Relaxed surfaces of S4PbSc2 (Cmcm)

Miller indices refer to the conventional cell with roughly a = 3.8 Å, b = 12.5 Å, c = 13.0 Å. A slab's termination, or an adsorbate's site, needn't be the most stable one. Unless it was free, the lattice is the bulk crystal's, which may come from another functional.

A (001) slab (4 Pb, 16 S and 8 Sc atoms), relaxed in r2SCAN:
28
Lattice="3.7874 0 0 0 12.4518 0 0 0 27.855" pbc="T T F"
S 1.894 11.468 7.318
Pb 0 0.833 7.66
S 1.894 3.244 9.184
S 0 8.973 9.262
Sc 1.894 10.54 9.655
Sc 0 4.586 10.157
S 0 0.09 10.4
S 1.894 6.24 11.006
Sc 1.894 1.706 11.339
Sc 0 8.09 11.604
S 0 3.234 12.141
S 1.894 9.697 12.113
S 1.894 0.887 13.764
Pb 1.894 5.122 13.827
Pb 0 11.348 14.028
S 0 7.113 14.091
S 0 3.471 15.742
S 1.894 9.459 15.714
Sc 1.894 1.865 16.251
Sc 0 7.932 16.516
S 0 0.014 16.849
S 1.894 6.316 17.455
Sc 1.894 10.812 17.698
Sc 0 4.314 18.2
S 1.894 2.747 18.593
S 0 9.47 18.671
Pb 1.894 7.058 20.195
S 0 5.242 20.537

A (132) slab (8 Pb, 32 S and 16 Sc atoms), relaxed in r2SCAN:
56
Lattice="8.4283 0 0 -3.3226 14.1117 0 0 0 24.7654" pbc="T T F"
S 2.134 9.936 7.346
S 1.401 0.785 7.847
Pb 4.007 1.166 8.147
Sc -0.057 10.262 8.341
S 6.784 2.389 8.485
S -0.075 5.36 8.611
S 5.833 10.852 8.644
Sc 0.786 3.038 8.738
S 3.353 3.8 8.678
S 5.302 7.157 8.808
Sc 5.943 4.74 8.947
Pb 2.6 7.303 8.956
Sc 3.272 11.233 9.135
S 0.868 11.974 9.739
S -0.074 8.576 10.081
Pb -1.926 13.251 10.099
S 3.814 13.412 10.352
Sc 5.861 8.956 10.516
Sc 6.625 1.753 10.906
S 4.154 1.124 10.961
S 3.266 9.542 10.993
S 0.733 2.784 11.234
Sc 3.364 3.555 11.277
S 5.801 4.161 11.345
Pb -0.074 5.764 11.511
S 2.674 5.99 11.486
Sc 0.693 10.398 11.745
S -1.719 10.766 12.19
S 5.811 7.474 12.575
Sc 3.399 7.841 13.021
S 1.418 12.25 13.28
Pb 4.166 12.476 13.254
S -1.709 14.078 13.421
Sc 4.051 0.573 13.488
S 6.682 1.344 13.531
S 3.261 3.004 13.805
S 0.826 8.698 13.772
Sc 0.79 2.375 13.859
Sc -1.768 9.284 14.25
S 0.278 4.828 14.413
Pb 6.018 4.989 14.667
S 4.166 9.664 14.685
S 3.224 6.266 15.026
Sc 0.82 7.006 15.631
Pb 1.493 10.937 15.809
Sc -1.851 13.499 15.819
Sc 6.628 1.09 16.027
S -1.21 11.082 15.958
S 4.061 0.328 16.088
S 6.687 7.388 16.121
S 4.168 12.88 16.155
S 0.631 1.739 16.281
Sc 4.149 7.978 16.424
Pb 3.408 2.962 16.618
S 6.014 3.343 16.919
S 1.958 8.303 17.42

A (150) slab (10 Pb, 40 S and 20 Sc atoms), relaxed in r2SCAN with the first 30 atoms held:
70
Lattice="11.332 0 0 0 12.955 0 0 0 27.367" pbc="T T F"
Pb 4.355 3.239 11.594
Pb 11.166 9.716 11.612
S 6.857 1.424 11.952
S 6.857 5.054 11.952
Sc 9.322 0.835 12.254
Sc 9.322 5.642 12.254
S 2.537 9.716 12.276
S 0.512 0 12.643
S 0.512 6.477 12.643
S 9.819 3.239 13.01
Sc 3.034 7.313 13.032
Sc 3.034 12.12 13.032
S 5.499 7.901 13.334
S 5.499 11.531 13.334
Pb 1.19 3.239 13.675
Pb 8.001 9.716 13.692
S 3.692 1.424 14.033
S 3.692 5.054 14.033
Sc 6.158 0.835 14.335
Sc 6.158 5.642 14.335
S 10.704 9.716 14.356
S 8.679 0 14.724
S 8.679 6.477 14.724
S 6.655 3.239 15.091
Sc 11.201 7.313 15.113
Sc 11.201 12.12 15.113
S 2.335 7.901 15.415
S 2.335 11.531 15.415
Pb 9.358 3.239 15.755
Pb 4.837 9.716 15.773
Pb 6.537 10.205 7.627
S 9.093 9.619 7.957
S 7.011 12.644 8.52
S 0.541 11.617 9.074
Sc 9.363 11.958 9.135
Sc 9.85 7.592 9.205
S 0.886 7.877 9.192
Pb 2.924 10.129 9.606
S 10.083 5.214 9.82
S 9.994 1.333 9.91
S 5.745 9.614 10.13
Sc 1.025 0.724 10.315
Sc 1.17 5.682 10.37
S 1.751 3.197 10.627
S 3.589 12.85 10.616
S 3.696 6.299 10.71
Sc 6.156 12.149 10.882
Sc 6.031 7.262 11.095
S 8.592 7.919 11.329
S 8.637 11.447 11.443
S 0.554 4.97 15.924
S 0.6 1.441 16.038
Sc 3.16 0.785 16.272
Sc 3.036 5.671 16.485
S 7.44 9.674 16.74
S 5.495 12.777 16.657
S 5.603 6.372 16.751
Sc 8.021 12.16 16.997
Sc 8.167 7.202 17.052
S 3.446 3.137 17.237
S 10.53 7.811 17.457
S 10.44 11.691 17.547
Pb 6.268 3.652 17.761
Sc 10.673 1.114 18.162
S 8.305 1.399 18.175
Sc 11.161 5.481 18.232
S 8.65 5.139 18.293
S 2.181 6.167 18.847
S 0.099 3.142 19.41
Pb 2.654 3.727 19.74

A (130) slab (8 Pb, 32 S and 16 Sc atoms), relaxed in r2SCAN with the first 28 atoms held:
56
Lattice="8.4283 0 0 0 12.955 0 0 0 25.005" pbc="T T F"
S 2.641 9.716 10.248
Pb 8.286 9.716 10.272
S 5.773 7.901 10.542
S 5.773 11.531 10.542
Sc 3.309 7.313 10.858
Sc 3.309 12.12 10.858
S 0.77 0 11.104
S 0.77 6.477 11.104
Sc 6.658 0.835 11.35
Sc 6.658 5.642 11.35
S 4.195 1.424 11.665
S 4.195 5.054 11.665
Pb 1.682 3.239 11.936
S 7.327 3.239 11.96
S 0.088 9.716 13.045
Pb 5.733 9.716 13.069
S 3.22 7.901 13.34
S 3.22 11.531 13.34
Sc 0.757 7.313 13.655
Sc 0.757 12.12 13.655
S 6.645 0 13.901
S 6.645 6.477 13.901
Sc 4.105 0.835 14.147
Sc 4.105 5.642 14.147
S 1.642 1.424 14.463
S 1.642 5.054 14.463
Pb 7.557 3.239 14.733
S 4.774 3.239 14.757
S 5.277 9.716 7.267
Pb 2.578 9.716 7.562
S 8.291 7.781 7.681
S 8.291 11.652 7.681
Sc 5.879 7.419 8.155
Sc 5.879 12.014 8.155
S 3.258 6.62 8.395
S 3.258 12.813 8.395
Sc 0.786 0.722 8.704
Sc 0.786 5.755 8.704
S 6.723 1.405 8.88
S 6.723 5.073 8.88
S 1.533 3.239 8.956
Pb 4.421 3.239 9.289
Pb 2.994 9.716 15.716
S 5.882 9.716 16.049
S 0.692 7.882 16.125
S 0.692 11.55 16.125
Sc 6.629 7.2 16.301
Sc 6.629 12.233 16.301
S 4.157 0.142 16.61
S 4.157 6.335 16.61
Sc 1.536 0.941 16.85
Sc 1.536 5.536 16.85
S 7.552 1.303 17.324
S 7.552 5.174 17.324
Pb 4.837 3.239 17.443
S 2.138 3.239 17.738

A (131) slab (8 Pb, 32 S and 16 Sc atoms), relaxed in r2SCAN with the first 17 atoms held:
56
Lattice="8.4283 0 0 2.5529 13.2536 0 0 0 25.5694" pbc="T T F"
S 8.326 10.209 10.951
Sc 5.862 10.718 11.384
S 3.323 11.482 11.801
Sc 9.211 12.246 12.217
S 6.748 12.755 12.65
S 5.773 6.07 12.919
S 2.641 7.906 13.015
Pb 8.286 7.901 13.038
Sc 3.309 5.428 13.104
Sc 6.658 3.692 13.232
S 9.198 4.56 13.168
Pb 1.682 1.218 13.298
S 7.327 1.213 13.321
S 4.195 3.05 13.416
S 5.773 9.618 13.686
Sc 3.309 10.127 14.118
S 9.198 10.891 14.535
S 7.855 9.214 7.354
S 2.521 7.363 7.476
S 4.014 2.687 7.604
Pb 5.16 9.516 7.649
Pb 6.633 3.143 7.785
S 5.948 5.815 7.794
S 0.94 4.432 7.923
Sc 8.551 6.847 7.88
Sc 3.381 5.087 8.002
S 2.405 10.983 8.111
Sc 8.418 11.24 8.741
S 5.807 11.955 9.083
Sc 3.276 12.693 9.62
S 6.714 0.109 9.891
Pb 2.444 8.691 10.106
Pb 4.136 1.877 10.237
S 5.215 8.524 10.173
S 8.389 6.71 10.344
S 1.394 1.777 10.414
Sc 9.246 4.265 10.43
Sc 5.922 6.042 10.388
S 3.384 5.018 10.493
S 6.783 3.631 10.579
Sc 6.667 11.765 15.024
S 4.153 12.217 15.36
S 3.245 5.484 15.647
Sc 9.258 4.775 15.657
Sc 4.069 3.079 15.829
S 6.721 3.826 15.798
Pb 5.788 7.634 15.784
S 8.524 7.269 16.026
Pb 7.34 1.021 16.089
S 4.654 0.647 16.236
S 1.665 2.543 16.21
S 3.16 8.912 16.304
Sc 9.179 9.707 16.76
S 6.596 10.168 17.117
Sc 4.047 10.867 17.385
S 10.293 11.271 18.29

A (111) slab (12 Pb, 48 S and 24 Sc atoms), relaxed in r2SCAN:
84
Lattice="13.0151 0 0 1.1021 13.4522 0 0 0 25.3687" pbc="T T F"
S 12.976 0.203 7.688
S 3.249 5.429 7.777
S 9.856 5.662 7.842
S 4.509 12.182 7.828
S 10.999 11.829 8.038
S 1.604 9.792 8.233
S 7.969 9.88 8.182
Pb 1.023 2.576 8.545
Sc 2.107 7.369 8.565
Pb 7.87 3.87 8.657
Sc 8.492 7.514 8.662
Sc 10.946 0.31 9.114
Sc 2.355 12.077 9.113
Sc 4.312 0.384 9.327
S 6.524 6.184 9.329
S 5.19 2.686 9.45
S 12.998 6.522 9.421
Pb 5.525 10.009 9.449
Pb 12.221 9.382 9.47
Sc 9.099 11.749 9.496
S 11.632 2.818 9.69
Sc 4.157 5.027 9.991
Sc 10.892 5.288 10.141
S 8.652 0.628 10.304
S 2.202 0.664 10.448
S 3.274 7.345 10.686
S 9.65 7.427 10.765
S 6.559 12.268 10.865
S 13.046 12.653 11.107
S 2.129 4.137 11.28
S 8.79 4.174 11.258
S 3.158 10.864 11.393
S 9.86 10.771 11.617
Sc 7.486 6.383 11.763
Sc 1.107 6.458 11.793
S 6.74 8.796 11.919
Pb 6.498 2.203 12.046
S 13.233 8.915 12.053
Pb 13.021 1.903 12.229
Sc 10.728 13.054 12.406
Sc 4.26 12.838 12.546
S 5.442 5.056 12.632
S 11.876 5.468 12.737
Sc 1.145 11.138 12.822
Sc 7.692 10.923 12.963
Pb 4.298 8.621 13.139
S 4.085 1.609 13.316
Pb 10.821 8.321 13.323
S 10.579 1.728 13.45
Sc 3.197 4.067 13.576
Sc 9.833 4.141 13.606
S 8.561 13.205 13.751
S 2.247 13.113 13.976
S 2.174 6.387 14.088
S 8.529 6.35 14.11
S 5.375 11.323 14.262
S 11.861 11.708 14.503
S 7.669 3.097 14.604
S 1.03 3.179 14.683
S 2.101 9.86 14.921
S 8.667 9.896 15.065
Sc 6.427 5.236 15.228
Sc 13.161 5.497 15.378
S 5.686 7.706 15.678
Pb 11.793 0.516 15.919
Pb 5.098 1.142 15.898
S 4.321 4.002 15.948
S 12.129 7.838 15.919
Sc 9.322 12.227 15.872
S 10.794 4.34 16.04
Sc 13.006 10.141 16.041
Sc 6.372 10.214 16.254
Sc 3.05 11.9 16.256
Sc 8.827 3.01 16.707
Pb 9.448 6.654 16.712
Sc 2.196 3.155 16.804
Pb 3.28 7.949 16.824
S 2.7 0.732 17.135
S 9.349 0.644 17.187
S 7.422 12.147 17.331
S 7.463 4.862 17.527
S 13.911 11.794 17.54
S 1.054 5.095 17.592
S 4.343 10.321 17.68

A (001) slab (2 Pb, 8 S and 4 Sc atoms), relaxed in r2SCAN with the first 5 atoms held:
14
Lattice="3.7874 0 0 1.8937 6.2259 0 0 0 26.0398" pbc="T T F"
Pb 3.787 1.234 12.112
S 3.787 5.42 12.112
S 1.894 2.909 13.927
Sc 3.787 4.516 14.516
S 0 0 15.351
S 3.787 3.277 7.442
Sc 1.894 1.9 8.281
S 3.787 0.122 8.977
Sc 3.787 4.628 9.643
S 1.894 3.062 10.395
Sc 1.894 1.766 16.212
S 3.787 3.352 16.765
Pb 1.894 5.353 18.304
S 1.894 0.975 18.589

A (110) slab (6 Pb, 24 S and 12 Sc atoms), relaxed in r2SCAN with the first 14 atoms held:
42
Lattice="6.5075 0 0 0 12.955 0 0 0 25.3017" pbc="T T F"
S 5.625 9.716 11.073
Sc 6.491 7.313 11.337
Sc 6.491 12.12 11.337
S 1.13 1.424 11.686
S 1.13 5.054 11.686
Pb 3.122 9.716 12.292
S 4.303 0 12.651
S 4.303 6.477 12.651
Pb 5.484 3.239 13.01
S 0.969 7.901 13.616
S 0.969 11.531 13.616
Sc 2.116 0.835 13.965
Sc 2.116 5.642 13.965
S 2.982 3.239 14.228
S 0.603 9.716 7.159
S 2.169 1.222 7.993
S 2.169 5.256 7.993
Sc 0.994 7.381 8.093
Sc 0.994 12.051 8.093
Pb 4.684 9.716 8.588
S 5.366 6.78 9.08
S 5.366 12.653 9.08
Pb 0.605 3.239 9.289
S 2.134 7.97 10.121
S 2.134 11.462 10.121
Sc 3.24 0.853 10.264
Sc 3.24 5.625 10.264
S 4.119 3.239 10.397
S 4.487 9.716 14.904
Sc 5.366 7.33 15.037
Sc 5.366 12.102 15.037
S 6.472 1.493 15.181
S 6.472 4.985 15.181
Pb 1.494 9.716 16.013
S 3.24 0.302 16.222
S 3.24 6.175 16.222
Pb 3.922 3.239 16.713
Sc 1.105 0.904 17.209
Sc 1.105 5.574 17.209
S 6.437 7.699 17.308
S 6.437 11.733 17.308
S 1.496 3.239 18.143

A (151) slab (12 Pb, 48 S and 24 Sc atoms), relaxed in r2SCAN with the first 34 atoms held:
84
Lattice="11.332 0 0 3.1646 13.121 0 0 0 28.5077" pbc="T T F"
S 9.819 0.83 11.913
S 11.844 4.086 12.064
S 2.537 7.342 12.215
Pb 1.19 0.724 12.568
Sc 3.034 4.848 12.58
S 6.857 11.996 12.635
Sc 9.322 11.367 12.84
S 5.499 5.382 12.972
S 11.844 10.481 13.091
S 3.692 2.46 13.21
Sc 3.034 9.595 13.342
S 5.499 8.966 13.547
Sc 6.158 2.993 13.602
Pb 8.001 7.117 13.613
S 6.655 0.5 13.967
S 8.679 3.756 14.118
S 10.704 7.012 14.269
Pb 9.358 0.394 14.623
Sc 11.201 4.518 14.634
S 3.692 11.666 14.689
Sc 6.158 11.037 14.894
S 2.335 5.052 15.026
S 8.679 10.151 15.145
S 0.528 2.13 15.265
Sc 11.201 9.265 15.397
S 2.335 8.636 15.602
Sc 2.993 2.663 15.657
Pb 4.837 6.787 15.668
S 3.49 0.17 16.022
S 5.515 3.426 16.173
S 7.54 6.682 16.324
Pb 6.193 0.064 16.677
Sc 8.037 4.188 16.689
S 11.86 11.336 16.744
Pb 6.542 8.642 7.687
S 9.092 7.998 7.895
Sc 9.866 5.776 8.79
S 12.217 6.085 8.915
S 10.088 3.319 8.977
S 7.011 10.909 8.982
S 11.881 9.791 9.368
Sc 9.365 10.098 9.445
Pb 2.911 8.209 9.63
Sc 1.172 3.668 9.714
S 1.672 1.262 9.815
S 3.72 4.28 10.122
S 5.746 7.62 10.054
Pb 4.225 1.371 10.553
S 10.002 12.281 10.597
Sc 6.084 5.154 10.666
S 8.618 5.733 10.918
Sc 12.394 11.621 10.939
S 6.863 2.816 11.137
S 3.576 10.701 11.083
Sc 6.148 9.957 11.213
Sc 9.29 3.304 11.418
Pb 11.207 7.554 11.558
S 8.634 9.225 11.618
Sc 3.017 10.715 16.964
S 10.525 4.733 17.064
S 5.491 9.685 17.096
S 8.698 1.758 17.16
Sc 8.079 8.868 17.461
Pb 12.875 6.602 17.566
S 10.521 8.338 17.686
Sc 11.18 2.383 17.795
S 3.446 12.951 18.073
S 2.456 2.958 18.165
Sc 5.006 3.77 18.594
S 4.215 6.269 18.553
Pb 3.016 0.243 18.722
Sc 11.326 10.444 18.899
S 8.72 10.948 18.915
S 7.355 4.328 19.09
S 2.345 9.413 19.104
Sc 4.796 8.641 19.266
S 5.492 1.548 19.513
Sc 8.012 1.902 19.517
S 7.211 7.84 19.655
S 10.365 2.471 20.205
S 11.457 12.52 20.3
Sc 7.541 9.897 20.723
Pb 14.039 12.976 20.673
S 5.313 10.475 20.928

A (021) slab (8 Pb, 32 S and 16 Sc atoms), relaxed in r2SCAN with the first 20 atoms held:
56
Lattice="7.5748 0 0 1.8937 14.3733 0 0 0 26.1231" pbc="T T F"
S 1.894 13.802 11.223
S 5.681 13.802 11.223
S 1.894 8.689 11.347
S 5.681 8.689 11.347
Sc 1.894 11.244 11.449
Sc 5.681 11.244 11.449
Sc 3.787 4.19 11.726
Sc 7.575 4.19 11.726
S 1.894 5.417 12.919
S 5.681 5.417 12.919
Pb 1.894 0.312 13.062
Pb 5.681 0.312 13.062
S 3.787 11.232 13.352
S 7.575 11.232 13.352
Pb 3.787 7.778 13.642
Pb 7.575 7.778 13.642
S 3.787 2.674 13.784
S 7.575 2.674 13.784
Sc 1.894 3.9 14.978
Sc 5.681 3.9 14.978
S 1.894 8.443 7.82
S 5.681 8.402 7.831
Pb 1.895 5.817 7.939
Pb 1.891 12.519 7.938
Pb 5.679 5.792 7.951
S 1.797 0.352 8.081
S 5.778 0.354 8.081
Sc 3.787 1.054 9.419
Sc 7.575 1.241 9.527
Sc 3.783 8.615 9.547
Sc 7.579 8.616 9.547
S 3.761 11.177 9.722
S 7.6 11.177 9.721
S 3.781 5.966 9.821
S 7.581 5.96 9.819
S 1.919 2.712 10.574
S 5.658 2.713 10.574
S 1.893 13.82 15.194
S 5.681 13.831 15.2
Sc 1.893 11.217 15.392
Sc 5.681 11.218 15.387
S 1.869 8.711 15.537
S 5.705 8.716 15.542
S 7.575 5.285 16.046
S 3.788 5.466 16.034
Sc 3.784 14.102 16.687
Sc 7.578 14.108 16.687
S 1.931 2.156 17.032
S 5.641 2.161 17.035
S 3.786 11.663 17.058
S 7.576 11.671 17.065
Sc 1.981 6.973 17.382
Sc 5.593 6.974 17.382
Pb 7.575 3.616 18.285
S 7.575 6.882 18.841
S 3.787 7.633 18.766

A (023) slab (12 Pb, 48 S and 24 Sc atoms), relaxed in r2SCAN with the first 30 atoms held:
84
Lattice="7.5748 0 0 1.8937 22.7308 0 0 0 25.545" pbc="T T F"
S 1.894 1.424 10.998
S 5.681 1.424 10.998
S 1.894 7.724 11.426
S 5.681 7.724 11.426
S 3.787 4.625 11.486
S 7.575 4.625 11.486
S 1.894 11.81 12.052
S 5.681 11.81 12.052
Sc 3.787 13.466 12.484
Sc 7.575 13.466 12.484
Pb 3.787 9.4 12.589
Pb 7.575 9.4 12.589
Sc 3.787 2.353 12.659
Sc 7.575 2.353 12.659
S 1.894 15.347 12.773
S 5.681 15.347 12.773
Sc 1.894 5.61 12.886
Sc 5.681 5.61 12.886
Pb 3.787 21.295 12.956
Pb 7.575 21.295 12.956
Sc 3.787 17.229 13.061
Sc 7.575 17.229 13.061
S 1.894 18.884 13.493
S 5.681 18.884 13.493
S 3.787 0.24 14.119
S 7.575 0.24 14.119
S 1.894 3.339 14.059
S 5.681 3.339 14.059
S 3.787 6.54 14.547
S 7.575 6.54 14.547
S 7.575 2.714 7.837
S 1.894 18.986 7.773
S 3.788 2.656 7.886
S 3.767 22.272 7.882
S 7.596 22.272 7.882
S 3.787 6.991 8.137
S 7.574 6.995 8.137
Pb 1.909 4.237 8.957
Pb 5.668 4.237 8.958
Sc 1.893 8.244 8.988
Sc 5.681 8.241 8.99
Sc 3.787 0.571 9.211
Sc 7.575 0.688 9.186
S 3.777 10.312 9.157
S 7.585 10.312 9.16
Pb 1.894 16.71 9.155
Sc 3.607 20.25 9.165
Sc 7.755 20.25 9.165
Sc 1.893 11.999 9.641
Sc 5.681 11.98 9.647
Pb 5.681 16.076 9.661
S 3.805 13.725 9.823
S 7.557 13.726 9.823
S 5.681 20.907 10.451
S 3.843 17.852 10.609
S 7.519 17.852 10.609
S 1.894 21.125 10.662
S 1.894 9.57 14.883
S 3.843 12.843 14.936
S 7.519 12.843 14.936
S 5.681 9.787 15.094
S 3.805 16.969 15.722
S 7.557 16.969 15.722
Pb 5.681 14.619 15.884
Sc 1.894 18.695 15.904
Sc 5.681 18.714 15.898
Sc 5.681 7.393 16.334
Sc 1.894 7.276 16.359
Sc 3.607 10.445 16.38
Sc 7.755 10.445 16.38
Pb 1.894 13.984 16.39
S 3.777 20.382 16.385
S 7.585 20.383 16.388
Pb 3.801 3.727 16.587
Pb 7.56 3.727 16.588
Sc 1.895 22.45 16.557
Sc 5.681 22.454 16.555
S 1.895 0.968 17.408
S 5.681 0.973 17.408
S 1.893 5.25 17.708
S 5.681 5.308 17.659
S 3.767 8.422 17.663
S 7.595 8.422 17.663
S 1.894 11.708 17.772

A (151) slab (12 Pb, 48 S and 24 Sc atoms), relaxed in r2SCAN with the first 31 atoms held:
84
Lattice="11.332 0 0 3.1646 13.121 0 0 0 28.2365" pbc="T T F"
S 9.819 0.83 11.913
S 11.844 4.086 12.064
S 2.537 7.342 12.215
Pb 1.19 0.724 12.568
Sc 3.034 4.848 12.58
S 6.857 11.996 12.635
Sc 9.322 11.367 12.84
S 5.499 5.382 12.972
S 11.844 10.481 13.091
S 3.692 2.46 13.21
Sc 3.034 9.595 13.342
S 5.499 8.966 13.547
Sc 6.158 2.993 13.602
Pb 8.001 7.117 13.613
S 6.655 0.5 13.967
S 8.679 3.756 14.118
S 10.704 7.012 14.269
Pb 9.358 0.394 14.623
Sc 11.201 4.518 14.634
S 3.692 11.666 14.689
Sc 6.158 11.037 14.894
S 2.335 5.052 15.026
S 8.679 10.151 15.145
S 0.528 2.13 15.265
Sc 11.201 9.265 15.397
S 2.335 8.636 15.602
Sc 2.993 2.663 15.657
Pb 4.837 6.787 15.668
S 3.49 0.17 16.022
S 5.515 3.426 16.173
S 7.54 6.682 16.324
Pb 6.379 8.557 7.641
S 8.929 7.981 7.816
S 13.542 12.372 8.373
S 12.058 5.973 8.664
Sc 9.701 5.711 8.763
S 6.71 10.943 8.908
S 10.049 3.267 9.026
Sc 4.39 12.193 9.146
Sc 9.413 10.04 9.361
S 11.797 9.525 9.487
Pb 2.892 7.543 9.551
S 1.949 1.332 9.695
Sc 1.093 3.728 9.688
S 3.602 4.632 10.046
S 5.748 7.634 10.055
S 9.977 12.244 10.427
Sc 12.5 11.733 10.511
Sc 6.033 5.166 10.668
Pb 4.647 0.996 10.86
S 8.561 5.707 10.906
S 6.812 2.821 11.074
S 3.714 10.863 11.122
Sc 6.174 9.878 11.296
Sc 9.28 3.277 11.488
S 8.623 9.245 11.528
Pb 11.186 7.632 11.63
S 11.901 11.394 16.64
Sc 8.118 4.267 16.796
Pb 6.201 0.046 16.903
S 5.471 9.682 17.025
Sc 3.007 10.726 17.004
S 10.596 4.748 17.077
S 8.769 1.818 17.185
Pb 12.756 6.64 17.58
S 10.522 8.383 17.72
Sc 7.996 8.943 17.729
Sc 11.234 2.362 17.83
S 3.496 12.963 18.064
S 2.498 2.914 18.173
S 4.174 6.187 18.422
Sc 5.032 3.743 18.569
Pb 3.099 0.188 18.728
S 8.774 11.117 18.713
Sc 11.2 10.567 18.847
S 7.36 4.371 19.144
Sc 4.766 8.462 19.082
S 2.439 9.54 19.175
S 5.555 1.521 19.459
Sc 8.089 1.954 19.544
S 6.971 8.314 19.843
S 10.452 2.501 20.229
S 11.515 12.615 20.28
Pb 14.066 13 20.657
